Relaxed structures: amorphous Sn56Zn38Zr6 oxide

A learned potential made each cell by melting and quenching, and DFT then relaxed it at 0 K.

A cell of the glass, with its volume free (O63Sn22Zn15Zr2), relaxed in r2SCAN+rVV10:
102
Lattice="10.7694 0 0 0 10.7694 0 0 0 10.7694" pbc="T T T"
Sn 8.211 7.199 0.126
Zn 6.064 1.764 0.284
O 6.794 5.75 0.433
Zn 1.256 0.721 0.618
O 4.845 0.247 0.734
Zn 9.24 0.589 0.703
O 2.113 9.736 0.693
O 9.434 5.536 0.767
Sn 0.933 8.199 0.777
O 1.828 6.403 1.136
O 4.502 8.44 1.081
O 9.716 2.9 1.222
Sn 8.006 4.129 1.318
Zn 2.696 3.748 1.583
Zn 3.929 6.705 1.629
Sn 6.233 9.242 1.782
O 2.049 1.886 1.896
O 7.115 2.392 1.86
O 4.575 2.818 1.881
O 7.791 7.726 2.045
O 10.568 0.381 2.134
O 7.996 10.371 2.275
Zn 0.009 5.972 2.394
O 10.738 8.025 2.456
Sn 3.869 1.022 2.572
O 0.914 4.156 2.747
O 3.693 5.171 2.833
Sn 0.106 2.285 2.851
O 6.743 4.885 2.905
Zn 9.535 9.382 3.059
O 5.639 0.036 3.202
O 2.799 10.298 3.234
Sn 7.41 1.178 3.44
O 9.141 5.64 3.501
Sn 5.104 3.83 3.576
Sn 7.399 6.676 3.72
O 5.813 8.029 3.655
O 9.106 2.161 3.945
Zn 2.138 5.032 4.015
O 3.699 2.345 4.254
O 0.816 6.329 4.465
O 0.977 1.766 4.631
O 6.284 2.439 4.632
Sn 1.574 10.467 4.715
O 8.209 8.471 4.753
O 10.449 9.872 4.814
O 7.477 0.184 5.345
O 5.315 4.945 5.251
Sn 9.868 5.708 5.339
Sn 6.298 9.132 5.316
O 2.504 8.861 5.505
Zn 9.378 2.257 5.838
O 2.629 4.471 5.801
O 7.839 6.04 5.771
Sn 2.521 2.443 5.9
Zn 1.437 7.389 5.931
O 10.276 3.952 6.059
O 4.919 10.408 6.076
Zn 6.892 4.444 6.306
Sn 9.147 9.808 6.345
Sn 5.919 1.445 6.416
O 5.275 7.69 6.44
O 2.173 0.503 6.453
O 10.449 7.003 6.725
Zr 4.104 5.619 6.77
O 7.59 2.822 6.918
O 4.249 2.437 7.109
Sn 3.712 9.006 7.148
O 9.653 0.875 7.193
O 2.863 7.077 7.306
O 7.496 9.064 7.261
Zn 7.145 7.088 7.469
O 1.542 2.54 7.78
Zn 0.19 3.986 7.819
O 10.526 9.317 7.796
O 5.931 5.435 7.945
O 6.562 0.881 8.19
Zr 0.888 0.332 8.318
O 3.303 4.701 8.422
O 2.394 9.689 8.511
Sn 10.451 7.44 8.678
Sn 8.166 2.065 8.793
O 4.908 9.234 8.828
O 8.481 6.833 8.885
Sn 3.165 2.755 9.038
O 9.864 2.993 9.042
O 0.388 5.466 9.049
Zn 6.815 9.901 9.054
O 1.553 7.643 9.63
O 2.669 0.986 9.758
Sn 5.716 4.793 9.833
O 4.908 2.965 9.931
Sn 2.273 5.77 9.88
O 10.708 0.435 10.017
O 7.38 3.543 10.102
O 7.775 0.797 10.312
Sn 3.687 9.853 10.265
O 1.94 3.813 10.518
O 9.947 8.244 10.526
Zn 10.582 3.983 10.567
O 4.16 5.841 10.598
O 7.049 8.859 10.659

A cell of the glass, with its volume free (O62Sn21Zn14Zr3), relaxed in r2SCAN+rVV10:
100
Lattice="10.6979 0 0 0 10.6979 0 0 0 10.6979" pbc="T T T"
Sn 5.087 2.131 0.104
O 2.424 6.1 0.187
O 10.697 7.797 0.25
Zn 8.071 0.562 0.384
Sn 0.368 5.854 0.444
O 6.406 9.958 0.52
Zn 10.347 2.569 0.624
O 3.775 8.413 0.641
O 1.007 3.892 0.652
O 9.683 10.088 0.748
O 3.994 0.631 0.873
O 8.078 7.768 0.88
Zn 1.003 10.402 1.057
O 6.676 1.911 1.259
O 3.658 3.098 1.482
Zn 3.409 6.817 1.715
Zr 6.777 6.489 1.847
O 7.558 4.73 1.891
Zr 4.854 9.811 1.865
O 0.847 1.317 2.076
Sn 9.622 8.396 2.072
O 9.228 2.248 2.158
O 10.613 6.456 2.314
Zn 2.777 1.356 2.392
O 4.825 5.664 2.503
O 0.757 9.151 2.487
Sn 7.479 2.996 2.734
O 5.709 8.076 2.798
O 2.115 4.73 3.211
O 3.276 10.238 3.166
Sn 3.963 3.99 3.332
O 8.136 7.324 3.335
O 8.797 9.915 3.333
Sn 9.993 0.906 3.496
O 2.697 7.423 3.47
O 5.975 10.623 3.518
O 5.69 3.036 3.901
Sn 1.069 6.229 3.996
O 2.994 2.333 4.09
Sn 7.05 8.962 4.243
Sn 1.869 9.274 4.151
O 7.956 1.82 4.32
Zn 4.427 7 4.282
Zn 1.148 3.419 4.367
O 10.382 4.975 4.597
O 0.65 0.026 4.818
O 7.718 4.802 4.835
O 0.297 7.957 4.789
Sn 6.128 1.305 5.04
O 10.441 2.26 4.954
Zn 8.916 6.482 5.05
O 4.402 5.169 5.154
Zn 9.171 3.604 5.427
O 5.329 8.23 5.389
O 8.229 8.287 5.745
Zn 2.562 1.664 5.908
Sn 6.151 4.567 5.984
O 2.014 6.417 5.973
O 6.611 10.337 6.01
O 2.586 9.098 6.081
O 2.02 3.623 6.195
O 4.38 0.88 6.336
Zn 10.565 0.632 6.55
O 6.575 2.662 6.588
O 9.963 6.402 6.845
Sn 0.746 7.825 6.764
Sn 4.612 9.451 6.801
Sn 2.981 5.137 7.091
O 8.709 0.892 7.175
O 6.795 5.981 7.299
Zr 8.067 9.581 7.28
O 9.418 3.682 7.445
O 1.373 1.382 7.506
O 4.717 4.17 7.549
O 10.324 9.407 7.493
Zn 0.668 3.27 7.665
Zn 4.84 2.164 7.837
O 6.208 8.97 8.128
Sn 8.816 5.661 8.289
Sn 8.05 2.401 8.423
O 3.961 6.588 8.408
O 3.629 9.657 8.548
O 1.893 4.484 8.686
O 1.233 7.562 8.669
O 8.549 7.655 8.8
Zn 2.418 0.538 8.923
Sn 5.67 5.456 8.984
O 6.218 1.683 9.141
O 7.387 4.296 9.068
O 8.355 10.023 9.325
O 3.44 2.179 9.441
Sn 2.924 8.043 9.574
Sn 10.218 9.119 9.571
O 9.811 5.113 9.889
O 9.149 1.895 9.998
Sn 7.036 8.532 9.967
O 1.408 9.935 9.959
O 4.817 4.241 10.322
Sn 2.786 4.007 10.435
O 6.061 6.783 10.457

A cell of the glass, with its volume free (O63Sn22Zn15Zr2), relaxed in r2SCAN+rVV10:
102
Lattice="10.7698 0 0 0 10.7698 0 0 0 10.7698" pbc="T T T"
O 4.881 5.904 0.181
Sn 6.178 2.1 0.273
O 0.967 2.761 0.255
Sn 6.776 6.537 0.267
Zn 9.976 1.644 0.401
O 5.343 0.3 0.461
O 0.091 10.698 0.809
O 4.163 2.887 0.948
Zn 9.192 4.422 0.904
Zn 3.383 7.137 0.91
O 7.879 10.046 0.883
Sn 2.44 1.698 1.025
O 1.57 8.279 1.121
Zn 1.383 4.983 1.233
O 4.18 8.891 1.273
O 7.465 5.115 1.624
Sn 6.108 9.409 1.599
O 10.463 5.532 1.976
Zn 9.467 10.081 1.985
O 9.599 2.825 2.064
O 6.542 7.478 2.082
O 6.728 2.148 2.159
O 3.006 5.719 2.177
O 1.932 3.315 2.46
O 2.186 0.353 2.593
O 10.37 8.763 3.016
Sn 1.664 8.976 2.976
Sn 3.558 4.194 3.283
Zn 5.571 1.184 3.408
Sn 6.788 5.872 3.406
O 5.83 10.113 3.389
O 8.81 0.28 3.504
Sn 8.279 2.184 3.45
Zn 0.285 3.438 3.468
Sn 10.268 6.802 3.475
O 4.06 2.232 3.814
O 5.48 4.351 3.769
O 1.372 7.205 4.002
O 8.367 6.86 4.274
O 3.128 9.306 4.351
Sn 2.729 0.896 4.468
O 7.816 4.208 4.493
O 5.491 6.94 4.591
O 10.635 5.111 4.746
Zn 5.265 8.865 4.677
O 9.788 2.525 4.807
O 6.821 1.719 4.854
O 1.628 2.569 4.975
O 3.22 5.059 5.204
Zn 8.733 10.186 5.159
O 1.145 10.64 5.345
Sn 6.05 3.389 5.605
Zn 1.439 5.973 5.581
O 7.076 9.204 5.824
O 9.818 8.586 5.876
Sn 9.236 4.198 5.964
O 3.787 0.331 6.082
Sn 0.286 1.543 6.184
Sn 8.177 7.55 6.246
Sn 4.467 6.378 6.316
Zn 2.664 3.583 6.532
O 6.187 5.28 6.545
Sn 2.74 9.381 6.491
O 4.638 8.434 6.634
O 2.367 7.322 6.687
O 9.443 0.475 6.772
O 4.524 2.963 6.771
O 9.059 5.866 7.049
O 7.635 3.082 7.144
O 10.22 3.133 7.297
Zn 5.975 9.949 7.298
O 1.726 1.954 7.499
O 1.413 4.91 7.543
Zn 10.429 9.455 7.459
Zn 3.687 1.484 7.915
O 1.505 9.734 8.023
O 4.013 5.723 8.23
O 8.108 7.888 8.219
Sn 8.581 1.611 8.328
Zn 6.641 4.422 8.264
O 4.511 10.553 8.421
O 7.329 0.003 8.541
Sn 2.132 6.543 8.612
Zr 0.874 3.296 8.995
Sn 9.345 6.353 9.137
O 0.344 7.363 9.089
O 10.35 1.655 9.224
O 2.97 2.865 9.253
O 9.892 9.71 9.321
O 5.683 3.318 9.538
O 7.524 5.479 9.517
O 2.917 8.126 9.697
Sn 8.019 9.265 9.767
O 10.118 4.651 9.902
Sn 4.023 4.348 10.022
Sn 4.188 9.679 10.141
O 2.175 5.248 10.23
Zr 0.965 9.428 10.208
O 8.039 2.108 10.287
O 6.11 8.529 10.251
O 2.542 0.103 10.505
O 8.635 7.477 10.753

A cell of the glass, with its volume free (O63Sn22Zn15Zr2), relaxed in r2SCAN+rVV10:
102
Lattice="10.8891 0 0 0 10.8891 0 0 0 10.8891" pbc="T T T"
O 4.14 3.959 0.022
O 7.452 8.95 0.022
O 10.526 1.765 0.312
O 1.533 9.995 0.301
Sn 4.173 1.993 0.473
Zn 0.739 3.461 0.483
Sn 0.219 6.514 0.481
Zr 3.63 5.788 0.662
Zn 3.441 9.661 0.658
O 4.299 7.953 0.772
O 2.128 2.074 0.98
O 8.576 3.136 0.98
O 6.155 6.37 1.045
O 5.052 10.838 1.055
O 7.569 0.609 1.214
Sn 7.667 4.992 1.257
O 9.107 6.472 1.329
O 1.53 5.103 1.445
Zn 8.572 8.479 1.617
O 9.76 9.965 1.796
Zr 9.424 1.336 2.002
O 0.764 7.679 2.106
Sn 0.801 9.752 2.266
O 4.206 2.232 2.521
Zn 5.448 7.48 2.528
O 2.795 10.54 2.505
O 3.895 5.395 2.632
O 0.424 0.82 2.808
O 6.973 8.863 2.827
Sn 6.529 10.82 2.77
O 6.811 4.282 2.899
Sn 2.226 1.692 3.035
Zn 4.963 3.812 3.34
Sn 2.019 5.395 3.383
O 9.651 2.681 3.552
O 4.044 8.374 3.627
O 8.19 0.565 3.707
O 1.78 3.453 3.85
Zn 10.655 7.552 3.938
O 0.235 5.695 4.143
O 5.383 0.327 4.303
O 5.917 6.638 4.264
O 0.913 9.2 4.259
Sn 3.695 10.203 4.319
Zn 10.818 3.854 4.593
Zn 6.926 5.045 4.67
Zn 7.34 8.161 4.681
O 2.374 0.731 4.899
O 9.132 7.775 4.992
O 2.914 6.037 5.064
Sn 8.885 1.716 5.185
O 7.371 3.165 5.433
O 4.732 3.612 5.352
Sn 4.444 7.478 5.409
Sn 1.129 10.185 6.021
O 10.215 0.339 6.133
O 6.009 8.602 6.092
O 3.31 9.208 6.058
O 9.899 3.26 6.168
O 7.412 5.792 6.39
Sn 3.295 4.619 6.468
Sn 5.925 2.278 6.556
O 7.683 0.924 6.665
O 1.808 3.243 6.676
Zn 9.932 7.477 6.726
O 4.295 6.41 7.128
O 0.584 8.58 7.094
O 4.572 0.974 7.16
Sn 8.437 4.314 7.157
Zn 6.992 7.541 7.302
O 9.977 5.638 7.531
O 2 0.192 7.609
O 8.643 8.89 7.764
Sn 9.093 10.82 7.815
Sn 2.869 1.948 7.899
O 1.909 5.487 7.853
Zn 4.025 10.019 7.858
O 4.177 3.541 7.982
O 6.833 3.319 8.065
Sn 0.339 4.23 8.331
Sn 2.967 6.944 8.639
O 9.385 3.211 8.653
O 2.823 8.843 8.922
Zn 0.822 9.016 9.03
O 7.219 6.934 9.073
O 10.678 10.713 9.074
O 1.349 2.661 9.192
Zn 5.407 4.377 9.289
O 5.453 9.517 9.285
O 8.074 0.725 9.4
Zn 8.76 7.995 9.534
O 4.593 6.23 9.655
O 3.24 0.986 9.789
Sn 7.918 2.711 9.96
O 10.523 7.89 10.081
Sn 1.115 0.848 10.234
O 5.931 1.874 10.294
O 7.091 4.506 10.288
O 10.831 4.835 10.263
Sn 5.894 7.703 10.335
O 2.112 6.629 10.463
Sn 6.541 10.78 10.451

A cell of the glass, with its volume free (O62Sn21Zn14Zr3), relaxed in r2SCAN+rVV10:
100
Lattice="10.6857 0 0 0 10.6857 0 0 0 10.6857" pbc="T T T"
Zn 1.892 2.589 0.072
O 6.162 1.157 0.447
Sn 7.91 7.76 0.477
Sn 4.476 0.153 0.646
Sn 9.981 0.253 0.617
O 7.522 3.738 0.611
O 1.423 4.505 0.685
O 0.905 7.405 0.715
O 4.157 6.302 0.776
Zr 5.914 5.096 0.992
O 5.408 8.991 1.01
O 2.801 9.796 0.983
O 0.461 1.866 1.282
O 4.166 3.754 1.286
Zn 10.433 3.698 1.508
O 9.706 5.629 1.582
Zn 7.413 2.032 1.665
Sn 2.868 5.277 1.843
O 6.831 6.828 1.964
O 8.967 8.408 2.102
O 8.83 0.773 2.177
O 0.408 9.896 2.159
O 3.752 1.108 2.328
Zr 0.188 7.758 2.715
O 2.031 6.71 2.896
Sn 2.391 10.332 2.922
O 5.856 4.527 2.981
Sn 5.653 8.302 2.953
Sn 4.497 2.904 3.118
O 6.322 2.015 3.216
O 6.596 10.083 3.197
Zn 9.004 5.152 3.31
Zn 0.179 1.683 3.455
O 10.418 3.584 3.529
O 2.68 4.033 3.508
Sn 8.617 9.938 3.534
O 4.553 6.648 3.604
O 3.942 9.216 3.668
O 10.66 6.212 4.196
O 1.463 8.767 4.156
O 1.728 0.812 4.387
Zn 6.196 5.816 4.484
Sn 3.033 7.513 4.522
O 9.648 8.502 4.563
O 9.786 0.644 4.658
Sn 6.062 0.87 4.833
Sn 1.051 4.511 4.803
O 6.574 7.817 4.754
O 4.384 2.024 4.937
O 8.162 5.442 4.968
Zn 0.552 9.963 5.435
O 7.724 10.309 5.376
O 2.438 5.793 5.717
O 7.35 2.116 5.845
Sn 9.603 6.799 5.867
Zn 2.809 1.665 6.072
O 1.388 3.076 6.178
Zn 7.504 3.999 6.24
O 5.739 5.098 6.26
O 5.342 10.254 6.262
O 10.411 4.994 6.431
O 3.159 8.204 6.399
Sn 8.873 0.946 6.529
Zn 3.886 4.559 6.504
Sn 6.882 8.831 6.459
O 0.385 7.722 7.107
O 10.423 10.463 7.125
O 8.326 7.623 7.153
O 2.641 0.166 7.335
O 3.804 2.904 7.424
O 9.313 2.605 7.623
Sn 2.184 6.888 7.642
Sn 4.06 9.529 7.683
O 5.587 8.024 7.77
Sn 0.347 3.738 7.897
O 7.868 10.236 7.862
O 7.61 4.741 8.096
O 3.872 5.875 8.066
Zr 5.904 5.949 8.216
Zn 9.719 8.786 8.339
Zn 1.064 0.541 8.378
O 6.583 2.069 8.652
O 1.186 5.531 8.764
O 1.201 2.341 8.976
Sn 4.714 2.681 9.098
O 2.983 8.303 9.083
O 5.093 10.275 9.312
Sn 8.149 3.287 9.368
Sn 7.079 0.261 9.552
O 9.932 4.161 9.737
O 5.425 4.428 9.666
O 9.327 7.269 9.8
O 0.249 10.032 9.77
O 8.753 1.438 10.105
O 6.455 6.764 10.104
O 3.511 1.631 10.245
Sn 0.01 5.916 10.418
Zn 4.518 7.824 10.382
Zn 1.654 8.876 10.453
O 8.199 9.652 10.602

A cell of the glass, with its volume free (O63Sn22Zn15Zr2), relaxed in r2SCAN+rVV10:
102
Lattice="10.9123 0 0 0 10.9123 0 0 0 10.9123" pbc="T T T"
Zn 9.557 6.19 0.014
Zn 2.655 4.592 0.318
O 8.211 7.547 0.282
O 5.763 8.226 0.267
Zr 6.065 10.57 0.28
O 2.587 2.561 0.388
O 0.309 7.272 0.439
Zn 6.189 4.583 0.584
Zr 3.748 8.444 0.594
O 10.315 2.589 0.874
Zn 0.619 9.223 0.884
O 0.941 0.227 1.166
Sn 8.365 2.031 1.153
Zn 4.026 1.451 1.427
O 4.23 10.4 1.67
O 9.971 5.414 1.807
Sn 6.859 7.693 1.926
O 6.522 1.231 1.963
O 6.748 5.699 1.995
O 7.113 9.673 1.967
O 1.825 4.869 2.098
O 2.268 8.214 2.062
Zn 0.042 3.713 2.305
Sn 0.928 6.656 2.264
O 10.459 9.42 2.499
O 7.828 3.38 2.614
O 4.853 7.945 2.551
O 4.343 2.937 2.651
O 9.16 0.994 2.931
Sn 0.335 0.347 3.159
Sn 8.454 5.298 3.151
Zn 2.674 3.542 3.364
O 8.296 7.308 3.408
Sn 7.095 0.005 3.53
O 0.915 2.341 3.517
Sn 3.85 9.442 3.501
Sn 6.023 3.115 3.687
O 2.276 10.717 3.812
O 0.207 6.982 4.014
O 9.878 4.156 4.159
Sn 9.825 8.508 4.177
Zn 8.849 2.427 4.37
O 6.989 4.779 4.477
O 5.317 10.499 4.466
O 7.015 1.704 4.709
O 8.198 9.715 4.724
O 10.788 10.25 4.967
O 2.202 4.314 5.051
O 3.1 8.41 5.086
O 4.939 3.698 5.32
Sn 0.379 3.477 5.5
Zn 1.805 9.873 5.533
O 6.009 7.373 5.825
O 9.985 1.945 5.881
Zn 9.129 0.165 5.984
O 9.72 7.903 6.113
Sn 6.087 5.316 6.186
Zn 7.382 8.722 6.388
Zn 5.374 0.368 6.468
Sn 3.359 3.45 6.545
O 1.648 2.338 6.608
Sn 4.176 7.82 6.705
O 4.098 5.731 6.813
O 7.209 10.692 6.904
O 10.863 4.829 6.975
O 7.954 5.096 6.992
O 4.242 9.824 7.179
O 4.349 1.805 7.444
Sn 9.504 6.317 7.418
O 1.339 10.221 7.358
Zn 10.646 9.052 7.535
Zn 0.453 1.111 7.557
O 9.742 10.725 7.915
O 5.775 4.187 7.953
O 8.091 7.735 7.978
O 2.575 7.86 8.013
O 7.909 2.259 8.127
O 3.091 3.98 8.485
O 5.22 7.395 8.489
O 10.744 7.445 8.576
Sn 8.006 0.4 8.697
Sn 2.878 9.922 8.671
Zn 0.138 4.077 8.798
Sn 7.627 4.052 8.872
Sn 4.588 5.522 9.014
O 10.859 2.203 9.105
O 9.328 5.16 9.249
O 2.363 0.894 9.345
Sn 3.885 2.316 9.411
O 6.893 9.795 9.46
Sn 1.496 7.041 9.575
Sn 6.956 7.733 9.578
O 6.581 5.707 9.845
O 1.192 5.111 10.003
O 4.281 9.832 10.106
O 1.884 8.98 10.257
O 3.374 6.593 10.495
O 5.167 1.41 10.598
O 4.523 4.138 10.569
O 8.085 0.562 10.747
Sn 0.897 1.649 10.728
O 7.56 3.403 10.812
